Relaxed surfaces of Ti3Re2AgCd (Cmmm)

Miller indices refer to the conventional cell with roughly a = 4.4 Å, b = 24.2 Å, c = 4.4 Å. A slab's termination, or an adsorbate's site, needn't be the most stable one. Unless it was free, the lattice is the bulk crystal's, which may come from another functional.

A (010) slab with H added as an adsorbate (Ag4Cd4HRe8Ti12), relaxed in r2SCAN with the first 16 atoms held:
29
Lattice="4.4865 4.498 0 -4.4865 4.498 0 0 0 24.2977" pbc="T T F"
Cd -2.243 4.498 5.941
Cd 2.243 4.498 5.941
Ag 0 2.249 6.143
Ag 0 6.747 6.143
Ti 0 0 7.94
Ti -2.243 2.249 7.94
Ti 2.243 2.249 7.94
Ti 0 4.498 7.94
Re 0 2.249 9.334
Re -2.243 4.498 9.321
Re 2.243 4.498 9.321
Re 0 6.747 9.334
Ti 0 0 10.899
Ti -2.243 2.249 10.899
Ti 2.243 2.249 10.899
Ti 0 4.498 10.899
Re 0.004 2.249 12.48
Re -2.243 4.505 12.486
Re 2.243 4.491 12.486
Re -0.003 6.747 12.463
Ti 0.004 4.512 13.831
Ti 2.242 6.747 13.849
Ti 0.004 8.982 13.831
Ti -2.235 6.747 13.917
Ag -0.036 2.249 15.617
Ag 0.099 6.747 15.648
Cd -2.187 4.371 15.846
Cd 2.3 4.625 15.846
H 1.899 2.249 15.933

A (010) slab with H added as an adsorbate (Ag4Cd4HRe8Ti12), relaxed in r2SCAN with the first 16 atoms held:
29
Lattice="4.4865 4.498 0 -4.4865 4.498 0 0 0 24.2977" pbc="T T F"
Cd -2.243 4.498 5.941
Cd 2.243 4.498 5.941
Ag 0 2.249 6.143
Ag 0 6.747 6.143
Ti 0 0 7.94
Ti -2.243 2.249 7.94
Ti 2.243 2.249 7.94
Ti 0 4.498 7.94
Re 0 2.249 9.334
Re -2.243 4.498 9.321
Re 2.243 4.498 9.321
Re 0 6.747 9.334
Ti 0 0 10.899
Ti -2.243 2.249 10.899
Ti 2.243 2.249 10.899
Ti 0 4.498 10.899
Re 0 2.245 12.472
Re -2.247 4.498 12.485
Re 2.247 4.498 12.485
Re 0 6.751 12.472
Ti -2.243 2.249 13.829
Ti 2.243 2.249 13.829
Ti 0 0 13.91
Ti 0 4.498 13.856
Ag 0 2.301 15.632
Ag 0 6.695 15.632
Cd -2.122 4.498 15.837
Cd 2.122 4.498 15.837
H 0 0 15.938
